Relaxed point defects in CdSiCu2S4 (I-42m)

Each is one defect in a periodic cell, named by the atoms that it adds and removes. Nearby atoms may have rearranged, and its site needn't be the most stable one. Unless it was free, the lattice is the bulk crystal's, which may come from another functional.

One interstitial H atom (Cd6Cu12HS24Si6, charge +1), loosely relaxed in r2SCAN:
49
Lattice="2.7284 -8.1852 -5.1264 2.7284 8.1852 -5.1264 8.1852 -2.7284 5.1264" pbc="T T T"
Cu 5.453 -2.761 -7.707
Cu 8.22 -0.102 -7.599
Cu 5.003 3.006 -7.268
S 4.265 -4.315 -6.479
S 6.634 -1.246 -6.439
S 4.227 1.107 -6.447
Si 5.557 -5.438 -5.227
Cd 2.763 -2.722 -5.159
Cd 8.212 -2.751 -5.115
Si 5.474 -0.032 -5.109
Si 10.904 -0.028 -5.118
Cd 8.214 2.697 -5.081
Si 5.464 5.448 -5.09
S 4.42 -6.865 -3.953
S 6.647 -4.3 -3.802
S 12.071 -4.324 -3.773
S 4.274 -1.222 -3.796
S 9.724 -1.204 -3.784
S 6.652 1.171 -3.795
S 4.262 4.24 -3.8
H 3.628 -5.934 -3.294
Cu 8.184 -5.493 -2.585
Cu 5.449 -2.767 -2.584
Cu 10.876 -2.773 -2.582
Cu 2.73 -0.033 -2.594
Cu 8.174 -0.02 -2.561
Cu 5.461 2.715 -2.581
Cu 10.931 2.716 -2.514
Cu 8.206 5.423 -2.528
S 7.001 -1.597 -1.351
S 3.955 1.485 -1.365
S 9.38 -9.376 -1.327
S 6.998 -7.016 -1.319
S 9.363 -3.966 -1.339
S 3.932 -3.937 -1.293
S 1.57 -1.548 -1.316
S 9.374 1.506 -1.326
S 6.993 3.886 -1.326
Cd 10.777 5.314 -0.095
Si 8.185 -2.775 -0.004
Cd 5.49 -0.064 -0.016
Cd 10.885 -0.034 0.026
Si 8.168 2.679 -0.003
S 9.372 -6.963 1.291
S 9.37 -1.58 1.329
S 6.976 1.493 1.319
S 7.004 -3.944 1.351
S 3.949 -1.566 1.352
Cu 8.178 -0.033 2.53

One interstitial H atom (Cd6Cu12HS24Si6, charge -1), loosely relaxed in r2SCAN:
49
Lattice="2.7284 -8.1852 -5.1264 2.7284 8.1852 -5.1264 8.1852 -2.7284 5.1264" pbc="T T T"
Cu 5.492 -2.647 -7.687
Cu 8.242 -0.029 -7.581
Cu 5.379 2.772 -7.571
S 4.252 -4.16 -6.518
S 6.693 -1.194 -6.39
S 4.233 1.173 -6.399
Si 5.136 -5.782 -5.337
Si 5.476 -0.005 -5.103
Cd 2.742 2.766 -5.069
Cd 2.833 -8.08 -4.991
Cd 8.119 -2.851 -5.023
S 6.518 -4.402 -3.933
S 12.126 -4.227 -3.809
S 4.3 -1.224 -3.803
S 9.712 -1.199 -3.812
S 6.677 1.221 -3.806
S 4.293 4.316 -3.779
S 4.269 -6.62 -3.497
Cu 8.116 -5.393 -2.671
Cu 5.503 -2.83 -2.64
Cu 10.898 -2.725 -2.557
Cu 2.798 0.004 -2.612
Cu 8.197 0.012 -2.56
Cu 5.521 2.791 -2.556
S 6.997 -1.572 -1.367
S 4.033 1.532 -1.399
S 9.425 -9.34 -1.294
S 7.066 -6.974 -1.312
S 3.921 -3.876 -1.297
S 9.358 -3.938 -1.343
S 1.559 -1.492 -1.303
S 9.395 1.554 -1.322
S 7.048 3.981 -1.331
H 1.503 1.479 -0.961
Si 8.208 -8.185 0.02
Cd 10.913 -5.457 -0.007
Cd 5.482 -5.445 -0.045
Si 2.75 -2.675 0.02
Si 8.198 -2.723 -0.014
Cd 5.487 0.002 -0.049
Si 8.206 2.765 -0.009
S 7.001 -3.905 1.322
S 3.956 -1.489 1.343
S 9.372 -1.526 1.32
S 6.977 1.584 1.278
S 9.385 -6.981 1.36
Cu 8.17 0.093 2.523
Cu 8.208 -5.42 2.588
Cu 5.512 -2.666 2.571

One interstitial H atom (Cd6Cu12HS24Si6, atomic moments summing to 0.8 μB), loosely relaxed in r2SCAN:
49
Lattice="2.7284 -8.1852 -5.1264 2.7284 8.1852 -5.1264 8.1852 -2.7284 5.1264" pbc="T T T"
Cd 5.46 0.012 -10.175
Cu 5.466 -2.697 -7.659
Cu 5.441 2.756 -7.661
Cu 8.169 -0.04 -7.621
S 4.254 -4.246 -6.49
S 6.628 -1.201 -6.37
S 4.26 1.197 -6.446
Si 5.329 -5.678 -5.274
Cd 2.77 -2.723 -5.088
Si 5.434 0.025 -5.085
Cd 2.739 2.766 -5.142
Cd 8.127 -2.812 -5.032
S 6.52 -4.348 -3.867
S 12.105 -4.265 -3.771
S 9.719 -1.198 -3.815
S 6.691 1.214 -3.818
S 4.265 4.294 -3.789
S 4.246 -6.683 -3.674
S 4.188 -1.086 -3.717
Cu 5.405 -2.739 -2.656
Cu 8.11 -5.391 -2.607
Cu 10.9 -2.714 -2.552
Cu 8.191 -0.001 -2.568
Cu 5.595 2.835 -2.617
Cu 2.644 0.272 -2.31
S 7.005 -1.592 -1.391
S 9.421 -9.352 -1.31
S 7.023 -7.014 -1.34
S 3.922 -3.901 -1.315
S 9.389 -3.949 -1.33
S 1.531 -1.539 -1.308
S 4.211 1.611 -1.316
S 9.362 1.555 -1.333
S 7.046 3.994 -1.308
H 1.824 1.319 -1.146
Si 8.2 -8.188 0.006
Cd 5.5 -5.45 -0.048
Si 2.74 -2.717 0.011
Si 8.197 -2.744 -0.033
Cd 5.557 -0.088 0.036
Si 8.191 2.749 0.006
S 9.372 -6.975 1.342
S 6.994 -3.899 1.317
S 3.924 -1.522 1.344
S 9.347 -1.486 1.269
S 6.959 1.591 1.315
Cu 8.152 0.076 2.538
Cu 8.173 -5.431 2.571
Cu 5.504 -2.673 2.566
